Relaxed structures from a DFT study of an O vacancy near the interface of orthorhombic Hf0.5Zr0.5O2(100) on amorphous SiO2

They can include metastable forms and reference structures, such as a clean host or a free molecule. Learned potentials proposed many of the starting structures, and made any amorphous part.

A periodic cell (Hf50O347Si74Zr50), relaxed in HSE06:
521
Lattice="11.3553 11.343 0 -11.2586 11.343 0 0 0 25.8547" pbc="T T T"
O -1.608 7.981 0.025
O -2.623 17.241 0.003
O -1.579 19.328 0.043
O 2.896 5.999 0.137
O -0.09 10.242 0.07
O -0.061 21.598 0.057
O -6.367 7.644 0.229
O -4.045 8.835 0.239
O -4.516 12.401 0.204
O 6.789 12.422 0.169
O 2.916 17.34 0.169
O 0.368 6.788 0.305
O 4.97 7.645 0.253
O 7.278 8.854 0.298
O -1.945 13.234 0.306
O 9.357 13.233 0.271
O 0.378 18.118 0.343
O -8.86 10.924 0.394
O 2.467 10.927 0.37
O -6.357 15.474 0.418
O 4.938 15.479 0.414
Zr 2.467 13.179 0.942
Hf 1.132 16.305 0.949
Zr -2.184 4.13 0.959
Hf 1.11 4.982 0.959
Zr -8.85 13.174 0.968
Zr -2.151 15.465 0.972
Hf -7.754 9.297 1.074
Hf 3.573 9.296 1.059
Zr -0.008 8.581 1.221
Zr 0.034 19.939 1.213
Zr 4.649 5.838 1.307
Zr -4.472 10.671 1.294
Zr 6.835 10.71 1.28
Zr 4.691 17.188 1.301
Hf -3.082 7.397 1.399
Hf -0.791 11.942 1.446
Hf 10.503 11.95 1.441
Hf -5.35 14.123 1.382
Hf 5.963 14.134 1.371
Hf -3.03 18.74 1.435
O -0.389 3.719 1.847
O -2.513 10.747 1.754
O 8.786 10.756 1.76
O -7.022 12.962 1.798
O 4.291 12.957 1.777
O -4.719 6.208 1.871
O 1.873 8.464 1.881
O -0.353 15.055 1.852
O -4.671 17.547 1.892
O 1.903 19.803 1.905
O -5.997 10.094 2.411
O 5.327 10.092 2.404
O -3.575 14.67 2.448
O 7.741 14.676 2.437
O 2.067 14.756 2.43
O 0.925 1.094 2.462
O 2.015 3.406 2.453
O 0.985 12.437 2.458
O -2.421 5.617 2.589
O 3.185 5.587 2.645
O -1.412 7.935 2.568
O -2.372 16.954 2.608
O -1.344 19.273 2.582
O -7.155 7.924 2.666
O 4.159 7.92 2.67
O -0.276 10.231 2.701
O 6.523 12.376 2.748
O 3.265 16.936 2.672
O -0.235 21.58 2.697
O -4.787 12.365 2.763
O 0.7 6.176 2.926
O -3.829 8.715 2.943
O 7.497 8.684 2.991
O -8.295 10.749 3.036
O 3.019 10.748 3.031
O -5.971 15.4 3.01
O 5.347 15.389 3.008
O 0.761 17.488 2.951
O -1.515 1.641 3.103
O -1.462 12.972 3.112
Zr 0.256 2.853 3.621
Zr 2.425 7.336 3.62
Zr -6.669 11.857 3.625
Zr 4.639 11.856 3.615
Zr 0.308 14.196 3.62
Zr 2.467 18.671 3.626
Zr -4.247 5.122 3.655
Zr -2.04 9.702 3.729
Zr 9.269 9.697 3.739
Zr -4.202 16.465 3.67
Hf 3.427 4.087 4.022
Hf -1.001 6.308 4.022
Hf -5.658 8.598 3.967
Hf 5.654 8.598 3.972
Hf -10.052 10.886 3.99
Hf 1.261 10.889 3.986
Hf -3.307 13.16 4.031
Hf 7.999 13.164 4.026
Hf 3.481 15.427 4.023
Hf -0.946 17.644 4.03
O -0.953 4.256 4.524
O -5.465 6.546 4.476
O 5.838 6.545 4.487
O 1.264 8.804 4.504
O -3.194 11.112 4.537
O 8.113 11.115 4.535
O -7.741 13.346 4.473
O 3.564 13.341 4.463
O -0.906 15.59 4.532
O 1.309 20.147 4.515
O 0.517 1.289 5.031
O -6.234 10.35 5.032
O 5.075 10.355 5.027
O 0.568 12.633 5.027
O 2.763 5.826 5.116
O -1.728 8.102 5.057
O -3.955 14.909 5.069
O 7.356 14.913 5.061
O 2.81 17.165 5.128
O -1.679 19.444 5.069
O 1.687 3.558 5.238
O -2.825 5.833 5.223
O 1.738 14.9 5.231
O -2.777 17.173 5.234
O -7.348 8.086 5.27
O 3.958 8.089 5.272
O -0.58 10.384 5.277
O 6.255 12.647 5.345
O -0.534 21.728 5.28
O -5.054 12.643 5.353
O 0.199 6.545 5.712
O -4.325 8.834 5.66
O 6.975 8.835 5.676
O -8.819 11.104 5.714
O 2.488 11.103 5.712
O -6.565 15.618 5.715
O 4.746 15.618 5.71
O 0.246 17.887 5.722
O -2.077 13.381 5.758
O 9.234 13.383 5.753
Zr -2.191 4.092 6.301
Zr 4.58 6.353 6.289
Zr 0.084 8.639 6.273
Zr -4.445 10.895 6.292
Zr 6.863 10.898 6.291
Zr -8.944 13.151 6.288
Zr 2.363 13.15 6.285
Zr -2.145 15.432 6.308
Zr 4.629 17.695 6.286
Zr 0.13 19.981 6.279
Hf -3.18 7.438 6.592
Hf -7.652 9.69 6.616
Hf 3.657 9.691 6.614
Hf -0.887 11.985 6.613
Hf 10.419 11.987 6.616
Hf -3.132 18.781 6.6
Hf 1.369 5.146 6.66
Hf -5.397 14.234 6.67
Hf 5.914 14.234 6.665
Hf 1.419 16.487 6.662
O -4.875 6.256 7.113
O 1.927 8.588 7.137
O -4.83 17.6 7.119
O 1.977 19.926 7.139
O -0.357 4.004 7.176
O -2.625 10.858 7.183
O 8.683 10.858 7.184
O -7.122 13.11 7.196
O 4.188 13.11 7.189
O -0.309 15.346 7.177
O 0.832 1.149 7.595
O -1.408 7.972 7.639
O 5.41 10.255 7.65
O 0.879 12.491 7.589
O -1.36 19.314 7.647
O 3.148 5.68 7.691
O -5.897 10.252 7.652
O -3.629 14.795 7.725
O 7.682 14.795 7.718
O 3.2 17.019 7.693
O -2.528 5.707 7.844
O -0.268 10.232 7.828
O -0.219 21.577 7.832
O 1.99 3.414 7.945
O -7.031 7.997 7.87
O 4.275 8.002 7.873
O 2.042 14.753 7.935
O -2.485 17.05 7.851
O -4.734 12.521 7.989
O 6.576 12.523 7.984
O 0.764 6.295 8.336
O -3.78 8.595 8.315
O 7.527 8.594 8.325
O 0.814 17.633 8.341
O -1.525 1.78 8.42
O -8.231 10.843 8.37
O 3.077 10.846 8.369
O -1.479 13.122 8.422
O -6.01 15.327 8.421
O 5.302 15.326 8.416
Zr -4.358 5.235 8.912
Zr 2.508 7.451 8.883
Zr -2.076 9.755 8.884
Zr 9.229 9.754 8.889
Zr -4.316 16.582 8.919
Zr 2.555 18.793 8.881
Zr 0.185 2.899 8.954
Zr -6.51 12.001 8.964
Zr 4.8 12 8.959
Zr 0.232 14.244 8.95
Hf -10.078 10.841 9.149
Hf 1.229 10.837 9.145
Hf -1.088 6.436 9.18
Hf -1.042 17.777 9.184
Hf -5.594 8.724 9.286
Hf 5.71 8.726 9.291
Hf 3.48 15.397 9.347
Hf 3.43 4.057 9.357
Hf -3.32 13.291 9.354
Hf 7.99 13.287 9.353
O -5.588 6.632 9.683
O 5.71 6.635 9.688
O 1.222 8.787 9.656
O 1.274 20.134 9.657
O -0.975 4.376 9.831
O -0.938 15.717 9.83
O -2.991 11.301 9.977
O 8.316 11.3 9.975
O -7.708 13.333 10.001
O 3.6 13.331 9.995
O 0.654 1.236 10.105
O 0.707 12.576 10.093
O -1.695 8.175 10.225
O -6.128 10.487 10.241
O 5.189 10.494 10.237
O -1.647 19.519 10.234
O 2.738 5.851 10.256
O 2.792 17.189 10.252
O -2.879 5.989 10.401
O -0.582 10.4 10.36
O -3.947 15.072 10.415
O 7.367 15.069 10.408
O -2.835 17.336 10.411
O -0.531 21.742 10.367
O -7.403 8.219 10.544
O 1.622 3.563 10.642
O 3.899 8.23 10.553
O -5.054 12.818 10.629
O 6.259 12.82 10.631
O 1.664 14.906 10.617
O -4.272 8.981 10.935
O 7.036 8.984 10.94
O 0.02 6.577 11.01
O -6.588 15.681 11.047
O 4.723 15.671 11.042
O 0.068 17.92 11.008
O -2.13 2.235 11.141
O -9.02 10.87 11.121
O 2.274 10.861 11.122
O -2.092 13.581 11.146
Zr 4.457 6.437 11.447
Zr 0.133 8.69 11.442
Zr 4.517 17.767 11.441
Zr 0.183 20.028 11.445
Zr -2.251 4.298 11.497
Zr -9.07 12.914 11.52
Zr 2.235 12.907 11.507
Zr -2.21 15.645 11.503
Zr -4.563 10.989 11.679
Zr 6.748 10.986 11.682
Hf -1.277 11.775 11.662
Hf 10.042 11.776 11.67
Hf -3.067 7.578 11.828
Hf 1.292 16.629 11.844
Hf -3.02 18.927 11.838
Hf 1.235 5.289 11.86
O -4.913 6.398 12.15
Hf -5.349 14.417 12.106
Hf 5.965 14.412 12.102
O 6.384 6.425 12.152
O 1.815 8.271 12.302
Hf -7.947 9.517 12.309
Hf 3.341 9.531 12.35
O 1.873 19.605 12.284
O -0.432 4.01 12.525
O -0.383 15.357 12.509
O 0.285 1.506 12.603
O -2.852 11.15 12.594
O 8.463 11.15 12.594
O 0.326 12.847 12.585
O 3.003 5.857 12.834
O 3.065 17.18 12.823
O -1.41 8.204 12.87
O -0.349 10.353 12.938
O -1.36 19.55 12.882
O -0.289 21.695 12.948
O -2.519 5.827 12.994
O 3.515 12.34 12.967
O -7.79 12.371 12.983
O -2.482 17.176 13.006
O -6.14 10.423 13.074
O 5.173 10.417 13.085
O -5.177 12.639 13.129
O 6.135 12.634 13.127
O -6.678 7.765 13.171
O 4.614 7.783 13.183
O 1.959 14.633 13.248
O -3.813 15.189 13.228
O 7.509 15.177 13.222
O 1.9 3.297 13.303
Si 0.289 2.887 13.421
Si 0.347 14.232 13.393
O -4.011 8.31 13.517
O 7.293 8.326 13.528
Si -5.19 7.262 13.562
Si 6.106 7.286 13.566
O -6.715 14.805 13.57
O 4.588 14.77 13.566
O 0.804 5.873 13.78
Si -6.464 11.876 13.781
Si 4.845 11.875 13.778
O 0.861 17.208 13.763
Si -0.983 9.302 14.011
Si -0.915 20.64 14.022
Si -3.488 5.175 14.144
Si -3.465 16.533 14.15
O -8.59 9.873 14.172
O 2.695 9.886 14.215
Si 2.275 6.164 14.329
Si 2.335 17.479 14.315
Si 3.185 3.551 14.394
Si 3.219 14.861 14.374
O -4.81 6.048 14.608
O -4.789 17.408 14.606
O 0.286 8.756 14.827
O 0.364 20.079 14.816
O -0.281 2.669 14.866
O -0.166 14.037 14.857
O -2.136 9.6 15.101
O 9.216 9.601 15.139
O 2.912 4.935 15.173
O 2.508 7.476 15.217
Si 1.848 8.963 15.218
O 2.95 16.24 15.16
O 2.59 18.796 15.188
Si 1.934 20.283 15.174
O -6.477 12.023 15.407
O 4.818 12.033 15.403
O -2.624 4.981 15.492
O 2.911 13.703 15.468
O -8.322 13.76 15.52
O -2.627 16.352 15.515
O -10.914 11.636 15.999
O 0.396 11.621 15.963
Si -0.274 1.762 16.2
Si -0.17 13.11 16.175
O -1.833 7.348 16.437
Si -7.082 13.197 16.38
Si 4.146 13.177 16.365
O -1.76 18.694 16.478
Si -2.155 8.934 16.591
O 9.527 12.922 16.593
O -1.732 12.953 16.556
O -6.052 14.454 16.567
O 5.083 14.504 16.55
Si -2.03 20.289 16.635
Si -1.93 5.767 16.74
O 1.723 9.568 16.741
Si -1.853 17.107 16.735
O 1.849 20.9 16.689
O -0.455 16.334 16.988
O -0.536 5.016 17.091
Si 0.461 10.501 17.158
Si 0.612 21.831 17.155
O 0.509 2.629 17.313
O 0.592 13.97 17.32
O 7.513 14.409 17.338
O -3.599 9.128 17.355
O 7.812 9.16 17.439
O -0.932 9.671 17.373
O -0.786 21.013 17.395
O -3.643 14.42 17.508
Si -5.131 14.896 17.823
Si 6.058 14.931 17.766
O 3.726 12.712 17.865
O -7.538 12.763 17.879
Si 8.717 13.5 17.861
Si -2.282 13.675 17.91
Si -0.256 3.796 18.134
O -2.72 5.581 18.121
Si -0.36 15.083 18.056
O -5.101 16.482 18.198
O 6.109 16.51 18.152
O -2.547 16.857 18.172
O -10.424 11.299 18.521
O 0.624 11.396 18.508
O -1.607 3.084 18.706
O 8.122 12.263 18.694
Si -4.312 8.939 18.83
Si 7.14 8.893 18.915
O -2.664 12.464 18.903
Si -4.016 5.844 19.009
O -5.93 8.997 19.136
O -5.66 14.069 19.103
O 5.582 14.088 19.059
Si -3.859 17.13 19.052
O 5.53 8.995 19.214
O -4.007 7.425 19.283
Si 4.299 13.149 19.337
O -3.836 18.706 19.301
O 0.632 4.262 19.37
Si -6.983 13.183 19.358
O 0.332 15.587 19.419
O 1.273 6.814 19.666
O -3.684 10.109 19.745
O 1.133 18.145 19.687
O 0.883 9.367 19.888
O 7.838 9.941 19.927
Si 0.308 10.844 19.997
Si 8.509 11.403 20
Si 0.369 22.255 19.986
Si -2.704 11.35 20.051
O 10.086 11.273 20.112
O -6.558 11.85 20.133
O 4.765 11.831 20.122
O 0.56 20.67 20.057
O -8.297 8.553 20.334
O -1.252 10.748 20.314
O -3.921 5.102 20.433
Si 1.146 5.372 20.387
O 3.329 13.928 20.386
O -7.937 13.99 20.403
Si 1.007 16.679 20.374
Si 1.635 8.134 20.53
O 3.21 8.456 20.465
O -3.756 16.386 20.478
Si 1.505 19.48 20.534
Si -6.702 8.71 20.556
Si 4.787 8.693 20.644
O 2.506 16.303 20.808
O 2.617 5.052 20.936
O -10.241 11.708 21.158
O 0.967 11.743 21.151
O -6.176 15.717 21.245
O 5.013 15.76 21.176
O -6.143 7.403 21.337
O 8.019 12.219 21.28
Si 3.577 3.886 21.448
O 5.398 7.398 21.398
O -3.166 12.115 21.37
Si 3.525 15.216 21.383
O -6.382 9.863 21.649
O 0.183 5.498 21.686
O 5.055 9.887 21.706
Si -6.589 11.448 21.702
Si 4.714 11.453 21.701
Si -4.661 15.905 21.728
Si 6.525 15.963 21.675
O 0.148 16.803 21.743
O 1.001 7.951 22.016
O 1.06 19.23 22.074
O -4.062 14.5 22.223
O 7.141 14.579 22.204
O 3.273 11.703 22.327
O -7.98 11.786 22.393
Si 7.235 12.994 22.421
O -5.467 12.256 22.535
O 5.766 12.339 22.547
Si -3.999 12.913 22.454
Si 1.709 11.948 22.558
Si -9.557 11.97 22.581
O -4.882 5.739 22.848
Si 0.453 6.638 22.814
Si -5.885 7.014 22.891
Si 5.563 6.962 22.948
O -4.71 17.014 22.913
Si 0.457 17.939 22.858
O 3.365 3.639 23.041
O 3.336 15.009 22.987
O 1.412 13.425 23.149
O 1.384 2.104 23.163
O 4.147 6.677 23.658
O -0.889 6.776 23.694
O -5.167 8.211 23.741
O -10.058 10.899 23.698
O 1.224 10.884 23.69
O 4.092 18.042 23.652
O -0.889 18.124 23.721
O 1.655 6.277 23.814
O 6.262 8.159 23.806
O -3.177 12.723 23.835
O 8.1 12.794 23.778
O 1.63 17.563 23.885
Si 2.493 2.828 24.145
Si 2.513 14.177 24.115
Si 2.871 6.952 24.655
Si 2.849 18.29 24.685
O -7.967 13.065 24.987
O 3.34 13.086 24.951
O 2.72 8.476 25.16
O 2.692 19.813 25.193
Si -1.097 6.447 25.282
Si -5.434 8.67 25.251
Si 5.915 8.664 25.282
Si -10.164 11.089 25.281
Si 1.149 11.081 25.275
Si -3.329 13.241 25.325
Si 7.972 13.268 25.288
Si -1.081 17.788 25.307
O 1.864 3.573 25.498
O -0.61 4.807 25.544
O 1.888 14.912 25.476
O -0.591 16.141 25.544
O -6.097 10.094 25.65
O 5.238 10.092 25.633
O -3.819 14.741 25.674
O 7.491 14.765 25.667
O 0.588 1.212 25.795
O -2.649 5.899 25.83
O 0.64 12.546 25.79
